Relaxed surfaces of Pd12InBi3 (P4/mmm)

Miller indices refer to the conventional cell with roughly a = 4.1 Å, c = 16.4 Å. A slab's termination, or an adsorbate's site, needn't be the most stable one. Unless it was free, the lattice is the bulk crystal's, which may come from another functional.

A (114) slab (12 Bi, 4 In and 48 Pd atoms), relaxed in r2SCAN:
64
Lattice="5.7731 0 0 0 19.9177 0 0 0 21.6417" pbc="T T F"
Bi 0 1.545 7.214
Bi 2.887 6.619 7.216
Bi 0 11.673 7.245
Pd 1.456 4.086 7.335
Pd 4.317 4.086 7.335
Pd 0 6.625 7.332
Pd 2.887 11.616 7.341
In 2.887 16.524 7.306
Pd 1.448 18.957 7.347
Pd 4.325 18.957 7.347
Pd 2.887 1.626 7.362
Pd 1.424 9.101 7.359
Pd 4.349 9.101 7.359
Pd 1.468 14.125 7.429
Pd 4.305 14.125 7.429
Pd 0 16.538 7.43
Pd 1.441 2.439 9.649
Pd 4.332 2.439 9.649
Bi 0 4.935 9.573
Pd 2.887 4.946 9.635
Pd 1.455 7.424 9.646
Pd 4.318 7.424 9.646
Pd 0 9.926 9.635
Bi 2.887 9.987 9.616
Bi 2.887 19.796 9.584
Pd 0 19.898 9.63
Pd 1.43 12.433 9.665
Pd 4.343 12.433 9.665
In 0 14.882 9.677
Pd 2.887 14.893 9.695
Pd 1.44 17.335 9.658
Pd 4.333 17.335 9.658
Pd 0 13.229 11.947
Pd 1.432 0.781 11.996
Pd 4.341 0.781 11.996
Pd 0 3.258 12.006
Pd 1.445 5.765 11.993
Pd 4.328 5.765 11.993
Pd 2.887 8.224 12.011
Pd 1.446 10.787 11.983
Pd 4.327 10.787 11.983
In 2.887 13.24 11.964
Pd 1.457 15.689 11.977
Pd 4.317 15.689 11.977
Bi 0 18.135 12.025
Pd 2.887 18.196 12.007
Bi 2.887 3.27 12.068
Bi 0 8.326 12.058
Pd 2.887 11.584 14.212
Pd 1.419 13.997 14.213
Pd 4.355 13.997 14.213
Pd 2.887 1.579 14.31
Pd 1.43 4.118 14.307
Pd 4.343 4.118 14.307
Pd 0 6.579 14.28
Pd 1.438 9.165 14.295
Pd 4.335 9.165 14.295
In 0 11.598 14.336
Pd 0 16.506 14.3
Pd 1.462 19.021 14.283
Pd 4.311 19.021 14.283
Bi 0 1.586 14.426
Bi 2.887 6.659 14.428
Bi 2.887 16.449 14.397

A (114) slab with C added as an adsorbate (24 Bi, 1 C, 8 In and 96 Pd atoms), relaxed in r2SCAN with the first 64 atoms held:
129
Lattice="11.5463 0 0 0 19.9177 0 0 0 21.6417" pbc="T T F"
Bi 0 1.545 5.964
Bi 5.773 1.545 5.964
Bi 2.887 6.619 5.966
Bi 8.66 6.619 5.966
Bi 0 11.673 5.995
Bi 5.773 11.673 5.995
Pd 2.887 1.626 6.112
Pd 8.66 1.626 6.112
Pd 1.456 4.086 6.085
Pd 4.317 4.086 6.085
Pd 7.229 4.086 6.085
Pd 10.09 4.086 6.085
Pd 0 6.625 6.082
Pd 5.773 6.625 6.082
Pd 1.424 9.101 6.109
Pd 4.349 9.101 6.109
Pd 7.197 9.101 6.109
Pd 10.122 9.101 6.109
Pd 2.887 11.616 6.091
Pd 8.66 11.616 6.091
In 2.887 16.524 6.056
In 8.66 16.524 6.056
Pd 1.448 18.957 6.097
Pd 4.325 18.957 6.097
Pd 7.221 18.957 6.097
Pd 10.098 18.957 6.097
Pd 1.468 14.125 6.179
Pd 4.305 14.125 6.179
Pd 7.241 14.125 6.179
Pd 10.078 14.125 6.179
Pd 0 16.538 6.18
Pd 5.773 16.538 6.18
Bi 0 4.935 8.323
Bi 5.773 4.935 8.323
Bi 2.887 19.796 8.334
Bi 8.66 19.796 8.334
Pd 1.441 2.439 8.399
Pd 4.332 2.439 8.399
Pd 7.215 2.439 8.399
Pd 10.105 2.439 8.399
Pd 2.887 4.946 8.385
Pd 8.66 4.946 8.385
Pd 1.455 7.424 8.396
Pd 4.318 7.424 8.396
Pd 7.228 7.424 8.396
Pd 10.092 7.424 8.396
Pd 0 9.926 8.385
Pd 5.773 9.926 8.385
Bi 2.887 9.987 8.366
Bi 8.66 9.987 8.366
Pd 1.43 12.433 8.415
Pd 4.343 12.433 8.415
Pd 7.203 12.433 8.415
Pd 10.116 12.433 8.415
In 0 14.882 8.427
Pd 2.887 14.893 8.445
In 5.773 14.882 8.427
Pd 8.66 14.893 8.445
Pd 1.44 17.335 8.408
Pd 4.333 17.335 8.408
Pd 7.213 17.335 8.408
Pd 10.106 17.335 8.408
Pd 0 19.898 8.38
Pd 5.773 19.898 8.38
In 2.887 13.253 10.643
Pd 1.432 0.798 10.734
Pd 4.341 0.798 10.734
Pd 1.45 5.778 10.744
Pd 4.323 5.778 10.744
Pd 7.217 5.769 10.744
Pd 10.103 5.769 10.744
Pd 7.222 10.774 10.721
Pd 10.097 10.774 10.721
Pd 0.005 13.226 10.715
Pd 5.768 13.226 10.715
In 8.66 13.239 10.709
Pd 7.226 15.684 10.738
Pd 10.094 15.684 10.738
Pd 2.887 18.223 10.748
Pd 7.201 0.782 10.751
Pd 10.118 0.782 10.751
Bi 2.887 3.281 10.811
Pd 5.774 3.268 10.754
Bi 8.66 3.265 10.807
Pd 11.545 3.268 10.754
Pd 2.887 8.25 10.761
Pd 8.66 8.22 10.753
Bi 0.004 8.318 10.797
Bi 5.769 8.318 10.797
Pd 1.458 10.821 10.777
Pd 4.316 10.821 10.777
Pd 1.475 15.67 10.774
Pd 4.298 15.67 10.774
Bi 5.779 18.134 10.776
Bi 11.541 18.134 10.776
Pd 8.66 18.192 10.761
Pd 0.005 6.58 13.035
Pd 5.768 6.58 13.035
Pd 7.221 9.118 13.046
Pd 10.099 9.118 13.046
Pd 8.66 11.566 12.961
Pd 7.217 13.993 12.978
Pd 10.102 13.993 12.978
Pd 7.235 19.021 13.037
Pd 10.084 19.021 13.037
Pd 1.43 19.109 13.031
Pd 4.343 19.109 13.031
Pd 2.887 1.621 13.058
Pd 8.66 1.581 13.062
Pd 1.432 4.13 13.06
Pd 4.341 4.13 13.06
Pd 7.206 4.127 13.058
Pd 10.114 4.127 13.058
Pd 1.429 9.161 13.059
Pd 4.344 9.161 13.059
In 5.888 11.534 13.079
In 11.432 11.534 13.079
Pd 2.887 11.554 13.09
Pd 1.361 13.97 13.051
Pd 4.412 13.97 13.051
Pd 0.012 16.505 13.069
Pd 5.761 16.505 13.069
Bi 5.793 1.635 13.185
Bi 11.526 1.635 13.185
Bi 8.66 6.631 13.183
Bi 2.887 6.656 13.178
Bi 8.66 16.473 13.171
Bi 2.887 16.712 13.158
C 2.887 13.258 13.872

A (114) slab with C added as an adsorbate (24 Bi, 1 C, 8 In and 96 Pd atoms), relaxed in r2SCAN with the first 64 atoms held:
129
Lattice="11.5463 0 0 0 19.9177 0 0 0 21.6417" pbc="T T F"
Bi 0 1.545 5.964
Bi 5.773 1.545 5.964
Bi 2.887 6.619 5.966
Bi 8.66 6.619 5.966
Bi 0 11.673 5.995
Bi 5.773 11.673 5.995
Pd 2.887 1.626 6.112
Pd 8.66 1.626 6.112
Pd 1.456 4.086 6.085
Pd 4.317 4.086 6.085
Pd 7.229 4.086 6.085
Pd 10.09 4.086 6.085
Pd 0 6.625 6.082
Pd 5.773 6.625 6.082
Pd 1.424 9.101 6.109
Pd 4.349 9.101 6.109
Pd 7.197 9.101 6.109
Pd 10.122 9.101 6.109
Pd 2.887 11.616 6.091
Pd 8.66 11.616 6.091
In 2.887 16.524 6.056
In 8.66 16.524 6.056
Pd 1.448 18.957 6.097
Pd 4.325 18.957 6.097
Pd 7.221 18.957 6.097
Pd 10.098 18.957 6.097
Pd 1.468 14.125 6.179
Pd 4.305 14.125 6.179
Pd 7.241 14.125 6.179
Pd 10.078 14.125 6.179
Pd 0 16.538 6.18
Pd 5.773 16.538 6.18
Bi 0 4.935 8.323
Bi 5.773 4.935 8.323
Bi 2.887 19.796 8.334
Bi 8.66 19.796 8.334
Pd 1.441 2.439 8.399
Pd 4.332 2.439 8.399
Pd 7.215 2.439 8.399
Pd 10.105 2.439 8.399
Pd 2.887 4.946 8.385
Pd 8.66 4.946 8.385
Pd 1.455 7.424 8.396
Pd 4.318 7.424 8.396
Pd 7.228 7.424 8.396
Pd 10.092 7.424 8.396
Pd 0 9.926 8.385
Pd 5.773 9.926 8.385
Bi 2.887 9.987 8.366
Bi 8.66 9.987 8.366
Pd 1.43 12.433 8.415
Pd 4.343 12.433 8.415
Pd 7.203 12.433 8.415
Pd 10.116 12.433 8.415
In 0 14.882 8.427
Pd 2.887 14.893 8.445
In 5.773 14.882 8.427
Pd 8.66 14.893 8.445
Pd 1.44 17.335 8.408
Pd 4.333 17.335 8.408
Pd 7.213 17.335 8.408
Pd 10.106 17.335 8.408
Pd 0 19.898 8.38
Pd 5.773 19.898 8.38
Pd 1.429 0.771 10.747
Pd 4.345 0.771 10.747
Pd 7.206 0.776 10.746
Pd 10.113 0.776 10.746
Pd 1.446 5.74 10.725
Pd 4.327 5.74 10.725
Pd 7.216 5.776 10.743
Pd 10.103 5.776 10.743
Pd 7.22 10.789 10.725
Pd 10.099 10.789 10.725
In 2.887 13.242 10.696
Pd 5.778 13.23 10.696
In 8.66 13.248 10.713
Pd 11.542 13.23 10.696
Pd 1.458 15.687 10.729
Pd 4.315 15.687 10.729
Pd 7.231 15.696 10.726
Pd 10.088 15.696 10.726
Bi 2.887 3.244 10.809
Pd 5.784 3.25 10.75
Bi 8.66 3.27 10.818
Pd 11.536 3.25 10.75
Pd 8.66 8.226 10.754
Bi 0.013 8.329 10.788
Bi 5.761 8.329 10.788
Pd 1.455 10.787 10.783
Pd 4.318 10.787 10.783
Bi 0.002 18.13 10.775
Bi 5.772 18.13 10.775
Pd 2.887 18.188 10.76
Pd 8.66 18.195 10.756
Pd 2.887 8.21 10.861
Pd 0.033 6.603 13.01
Pd 5.74 6.603 13.01
Pd 7.194 9.16 13.027
Pd 10.125 9.16 13.027
Pd 8.66 11.591 12.959
Pd 1.426 13.968 12.956
Pd 4.348 13.968 12.956
Pd 7.202 14.025 12.966
Pd 10.118 14.025 12.966
Pd 1.465 19.006 13.038
Pd 4.308 19.006 13.038
Pd 7.236 19.008 13.038
Pd 10.083 19.008 13.038
Pd 2.887 1.558 13.06
Pd 8.66 1.58 13.064
Pd 1.402 4.057 13.051
Pd 4.372 4.057 13.051
Pd 7.208 4.128 13.051
Pd 10.111 4.128 13.051
In 5.863 11.637 13.075
In 11.456 11.637 13.075
Pd 0.009 16.503 13.052
Pd 5.764 16.503 13.052
Bi 5.785 1.546 13.181
Bi 11.535 1.546 13.181
Bi 2.887 6.462 13.167
Bi 8.66 6.656 13.173
Pd 2.887 11.59 13.161
Bi 2.887 16.428 13.169
Bi 8.66 16.464 13.166
Pd 1.434 9.207 13.28
Pd 4.339 9.207 13.28
C 2.887 10.013 14.187

A (114) slab with CH3 added as an adsorbate (24 Bi, 1 C, 3 H, 8 In and 96 Pd atoms), relaxed in r2SCAN with the first 64 atoms held:
132
Lattice="11.5463 0 0 0 19.9177 0 0 0 21.6417" pbc="T T F"
Bi 0 1.545 5.964
Bi 5.773 1.545 5.964
Bi 2.887 6.619 5.966
Bi 8.66 6.619 5.966
Bi 0 11.673 5.995
Bi 5.773 11.673 5.995
Pd 2.887 1.626 6.112
Pd 8.66 1.626 6.112
Pd 1.456 4.086 6.085
Pd 4.317 4.086 6.085
Pd 7.229 4.086 6.085
Pd 10.09 4.086 6.085
Pd 0 6.625 6.082
Pd 5.773 6.625 6.082
Pd 1.424 9.101 6.109
Pd 4.349 9.101 6.109
Pd 7.197 9.101 6.109
Pd 10.122 9.101 6.109
Pd 2.887 11.616 6.091
Pd 8.66 11.616 6.091
In 2.887 16.524 6.056
In 8.66 16.524 6.056
Pd 1.448 18.957 6.097
Pd 4.325 18.957 6.097
Pd 7.221 18.957 6.097
Pd 10.098 18.957 6.097
Pd 1.468 14.125 6.179
Pd 4.305 14.125 6.179
Pd 7.241 14.125 6.179
Pd 10.078 14.125 6.179
Pd 0 16.538 6.18
Pd 5.773 16.538 6.18
Bi 0 4.935 8.323
Bi 5.773 4.935 8.323
Bi 2.887 19.796 8.334
Bi 8.66 19.796 8.334
Pd 1.441 2.439 8.399
Pd 4.332 2.439 8.399
Pd 7.215 2.439 8.399
Pd 10.105 2.439 8.399
Pd 2.887 4.946 8.385
Pd 8.66 4.946 8.385
Pd 1.455 7.424 8.396
Pd 4.318 7.424 8.396
Pd 7.228 7.424 8.396
Pd 10.092 7.424 8.396
Pd 0 9.926 8.385
Pd 5.773 9.926 8.385
Bi 2.887 9.987 8.366
Bi 8.66 9.987 8.366
Pd 1.43 12.433 8.415
Pd 4.343 12.433 8.415
Pd 7.203 12.433 8.415
Pd 10.116 12.433 8.415
In 0 14.882 8.427
Pd 2.887 14.893 8.445
In 5.773 14.882 8.427
Pd 8.66 14.893 8.445
Pd 1.44 17.335 8.408
Pd 4.333 17.335 8.408
Pd 7.213 17.335 8.408
Pd 10.106 17.335 8.408
Pd 0 19.898 8.38
Pd 5.773 19.898 8.38
Pd 1.433 0.781 10.747
Pd 4.341 0.781 10.747
Pd 7.205 0.784 10.745
Pd 10.115 0.784 10.745
Pd 1.447 5.773 10.741
Pd 4.326 5.773 10.741
Pd 7.216 5.77 10.739
Pd 10.104 5.77 10.739
Pd 8.66 8.225 10.749
Pd 7.215 10.787 10.725
Pd 10.104 10.787 10.725
In 2.887 13.246 10.727
Pd 5.779 13.235 10.698
In 8.66 13.243 10.713
Pd 11.541 13.235 10.698
Pd 1.456 15.687 10.733
Pd 4.318 15.687 10.733
Pd 7.232 15.692 10.725
Pd 10.088 15.692 10.725
Pd 0.001 3.263 10.75
Bi 2.887 3.272 10.817
Pd 5.772 3.263 10.75
Bi 8.66 3.272 10.818
Pd 2.887 8.245 10.756
Bi 0.006 8.338 10.818
Bi 5.767 8.338 10.818
Pd 1.466 10.818 10.751
Pd 4.307 10.818 10.751
Bi 5.775 18.137 10.775
Bi 11.545 18.137 10.774
Pd 2.887 18.199 10.757
Pd 8.66 18.199 10.758
Pd 0.002 6.579 13.03
Pd 5.771 6.579 13.03
Pd 7.217 9.166 13.041
Pd 10.102 9.166 13.041
Pd 8.66 11.587 12.952
Pd 1.422 13.996 12.975
Pd 4.352 13.996 12.975
Pd 7.2 14.007 12.964
Pd 10.12 14.007 12.964
Pd 5.777 16.51 13.049
Pd 11.543 16.509 13.049
Pd 1.46 19.02 13.035
Pd 4.313 19.02 13.035
Pd 7.235 19.024 13.035
Pd 10.085 19.024 13.035
Pd 2.887 1.581 13.061
Pd 8.66 1.582 13.062
Pd 1.431 4.12 13.054
Pd 4.342 4.12 13.054
Pd 7.204 4.12 13.054
Pd 10.116 4.12 13.054
Pd 1.436 9.19 13.052
Pd 4.338 9.19 13.052
Pd 2.887 11.615 13.125
In 5.802 11.603 13.069
In 11.517 11.603 13.07
Bi 2.887 16.452 13.142
Bi 0 1.589 13.17
Bi 5.773 1.589 13.17
Bi 2.887 6.669 13.161
Bi 8.66 6.666 13.164
Bi 8.66 16.457 13.155
C 2.884 11.984 15.174
H 2.002 12.537 15.491
H 3.782 12.505 15.498
H 2.864 10.969 15.578

A (114) slab (15 Bi, 5 In and 60 Pd atoms), relaxed in r2SCAN:
80
Lattice="5.7731 0 0 0 19.9177 0 0 0 23.9938" pbc="T T F"
Bi 0 1.534 7.181
Bi 2.887 6.633 7.182
Pd 1.459 4.085 7.336
Pd 4.315 4.085 7.336
Pd 0 6.63 7.334
Pd 2.887 11.626 7.34
Bi 0 11.692 7.257
In 2.887 16.516 7.297
Pd 1.447 18.952 7.347
Pd 4.326 18.952 7.347
Pd 2.887 1.621 7.357
Pd 1.424 9.11 7.366
Pd 4.35 9.11 7.366
Pd 1.468 14.125 7.435
Pd 4.306 14.125 7.435
Pd 0 16.536 7.442
Pd 1.433 2.43 9.639
Pd 4.34 2.43 9.639
Bi 0 4.939 9.567
Pd 2.887 4.952 9.632
Pd 1.463 7.418 9.64
Pd 4.31 7.418 9.64
Bi 2.887 9.997 9.613
Bi 2.887 19.793 9.577
Pd 0 19.9 9.634
Pd 0 9.923 9.65
Pd 1.428 12.427 9.683
Pd 4.345 12.427 9.683
In 0 14.869 9.683
Pd 2.887 14.877 9.697
Pd 1.451 17.324 9.66
Pd 4.322 17.324 9.66
Pd 1.44 0.771 11.995
Pd 4.333 0.771 11.995
Pd 0 3.265 11.997
Bi 2.887 3.265 11.997
Pd 1.44 5.76 11.999
Pd 4.333 5.76 11.999
Pd 2.887 8.248 11.978
Bi 0 8.315 12.021
Pd 1.451 10.783 12.022
Pd 4.323 10.783 12.022
Pd 0 13.224 11.997
In 2.887 13.224 11.997
Pd 1.451 15.666 11.972
Pd 4.323 15.666 11.972
Bi 0 18.134 11.973
Pd 2.887 18.201 12.016
Pd 1.451 9.125 14.333
Pd 4.322 9.125 14.333
In 0 11.58 14.311
Pd 2.887 11.571 14.297
Pd 1.428 14.021 14.311
Pd 4.345 14.021 14.311
Pd 0 16.526 14.343
Bi 0 1.592 14.427
Pd 2.887 1.579 14.362
Pd 1.433 4.101 14.355
Pd 4.34 4.101 14.355
Pd 0 6.549 14.36
Bi 2.887 6.656 14.417
Bi 2.887 16.452 14.381
Pd 1.463 19.03 14.353
Pd 4.31 19.03 14.353
Pd 2.887 4.91 16.636
Pd 1.447 7.497 16.646
Pd 4.326 7.497 16.646
Pd 0 9.913 16.552
Pd 1.468 12.323 16.559
Pd 4.306 12.323 16.559
Pd 1.424 17.339 16.628
Pd 4.35 17.339 16.628
Pd 1.459 2.446 16.658
Pd 4.315 2.446 16.658
In 2.887 9.932 16.697
Bi 0 14.757 16.737
Pd 2.887 14.823 16.654
Pd 0 19.819 16.659
Bi 0 4.997 16.813
Bi 2.887 19.816 16.811

A (113) slab (15 Bi, 5 In and 60 Pd atoms), relaxed in r2SCAN with the first 28 atoms held:
80
Lattice="5.7731 0 0 2.8866 18.3954 0 0 0 26.9088" pbc="T T F"
Pd 4.33 15.362 11.331
Pd 7.216 15.362 11.331
Pd 2.887 12.96 11.685
In 5.773 12.96 11.685
Pd 4.33 10.558 12.039
Pd 7.216 10.558 12.039
Pd 5.773 8.025 12.323
Bi 2.887 8.117 12.372
Pd 1.443 5.572 12.65
Pd 4.33 5.572 12.65
Pd 2.887 3.083 12.958
Bi 5.773 3.083 12.958
Pd 1.443 0.594 13.266
Pd 4.33 0.594 13.266
Bi 5.773 16.444 13.544
Pd 2.887 16.536 13.593
Pd 4.33 14.003 13.877
Pd 7.216 14.003 13.877
In 2.887 11.601 14.231
Pd 5.773 11.601 14.231
Pd 1.443 9.199 14.585
Pd 4.33 9.199 14.585
Pd 2.887 6.666 14.87
Bi 5.773 6.758 14.919
Pd 1.443 4.213 15.197
Pd 4.33 4.213 15.197
Bi 2.887 1.724 15.505
Pd 5.773 1.724 15.505
Bi 2.887 10.632 7.318
Pd 5.773 10.632 7.349
Pd 1.454 8.202 7.644
Pd 4.319 8.202 7.644
Bi 5.773 5.725 7.771
Pd 2.887 5.782 7.908
Pd 1.433 3.282 8.231
Pd 4.34 3.282 8.231
Bi 2.887 0.751 8.369
Pd 5.773 0.861 8.548
Pd 4.328 16.716 8.849
Pd 7.218 16.716 8.849
In 2.887 14.326 9.105
Pd 5.773 14.31 9.212
Pd 4.305 11.943 9.439
Pd 7.241 11.943 9.439
Pd 2.887 9.372 9.817
Bi 5.773 9.475 9.791
Pd 1.422 6.89 10.111
Pd 4.351 6.89 10.111
Bi 2.887 4.429 10.352
Pd 5.773 4.441 10.413
Pd 1.455 1.943 10.721
Pd 4.318 1.943 10.721
Bi 2.887 17.813 10.973
Pd 5.773 17.915 11.019
Pd 4.306 17.665 15.807
Pd 7.24 17.665 15.807
Pd 5.773 15.199 16.116
Bi 2.887 15.118 16.152
Pd 4.346 12.716 16.417
Pd 7.2 12.716 16.417
Pd 2.887 10.291 16.731
In 5.773 10.295 16.74
Pd 1.46 7.841 17.039
Pd 4.313 7.841 17.039
Pd 5.773 5.256 17.459
Bi 2.887 5.244 17.644
Pd 1.423 2.801 17.68
Pd 4.35 2.801 17.68
Pd 2.887 0.339 17.983
Bi 5.773 0.327 18.166
Pd 4.351 16.288 18.287
Pd 7.195 16.288 18.287
Pd 2.887 13.834 18.64
Bi 5.773 13.783 18.741
Pd 4.305 11.374 18.88
Pd 7.241 11.374 18.88
Pd 5.773 9.021 19.131
In 2.887 9.022 19.282
Pd 1.414 6.69 19.473
Pd 4.36 6.69 19.473

A (001) slab (3 Bi, 1 In and 12 Pd atoms), relaxed in r2SCAN with the first 8 atoms held:
16
Lattice="4.0822 0 0 0 4.0822 0 0 0 28.6789" pbc="T T F"
Pd 0 0 11.283
In 2.041 2.041 11.283
Pd 2.041 0 13.236
Pd 0 2.041 13.236
Bi 2.041 2.041 15.232
Pd 0 0 15.336
Pd 2.041 0 17.346
Pd 0 2.041 17.346
Bi 2.041 2.041 7.27
Pd 0 0 7.411
Pd 2.041 0 9.34
Pd 0 2.041 9.34
Pd 0 0 19.324
Bi 2.041 2.041 19.475
Pd 2.041 0 21.336
Pd 0 2.041 21.336

A (112) slab (12 Bi, 4 In and 48 Pd atoms), relaxed in r2SCAN:
64
Lattice="5.7731 0 0 0 17.2258 0 0 0 25.3355" pbc="T T F"
Pd 0 11.33 7.414
Bi 2.887 11.341 7.361
Pd 1.401 0.224 8.064
Pd 4.372 0.224 8.064
Pd 1.461 9.007 8.053
Pd 4.312 9.007 8.053
Bi 0 6.626 8.505
In 2.887 15.206 8.608
Pd 2.887 6.69 8.674
Pd 0 15.168 8.727
Pd 1.425 4.303 9.284
Pd 4.348 4.303 9.284
Pd 1.469 12.9 9.271
Pd 4.304 12.9 9.271
Bi 2.887 1.907 9.667
Pd 0 1.925 9.839
Bi 0 10.528 10.032
Pd 2.887 10.468 10.053
Pd 1.451 16.63 10.635
Pd 4.323 16.63 10.635
Pd 1.42 8.098 10.718
Pd 4.353 8.098 10.718
Pd 0 5.725 11.304
Bi 2.887 5.7 11.284
In 0 14.296 11.326
Pd 2.887 14.285 11.303
Pd 1.435 3.31 11.934
Pd 4.338 3.31 11.934
Pd 1.429 11.975 12.038
Pd 4.344 11.975 12.038
Bi 0 0.863 12.525
Pd 2.887 0.967 12.49
Pd 0 9.487 12.845
Bi 2.887 9.591 12.811
Pd 1.457 15.705 13.297
Pd 4.316 15.705 13.297
Pd 1.451 7.144 13.401
Pd 4.322 7.144 13.401
Pd 2.887 4.728 14.032
Pd 0 13.394 14.032
In 2.887 13.384 14.01
Bi 0 4.754 14.051
Pd 1.466 2.355 14.618
Pd 4.307 2.355 14.618
Pd 1.436 11.05 14.701
Pd 4.337 11.05 14.701
Pd 0 17.211 15.283
Bi 2.887 17.151 15.304
Pd 2.887 8.528 15.497
Bi 0 8.547 15.669
Pd 1.461 6.151 16.051
Pd 4.312 6.151 16.051
Pd 1.417 14.779 16.065
Pd 4.356 14.779 16.065
Pd 2.887 12.512 16.608
Pd 0 3.764 16.661
In 0 12.474 16.727
Bi 2.887 3.828 16.831
Pd 1.425 1.447 17.283
Pd 4.348 1.447 17.283
Pd 1.485 10.23 17.272
Pd 4.288 10.23 17.272
Pd 2.887 16.35 17.921
Bi 0 16.338 17.974
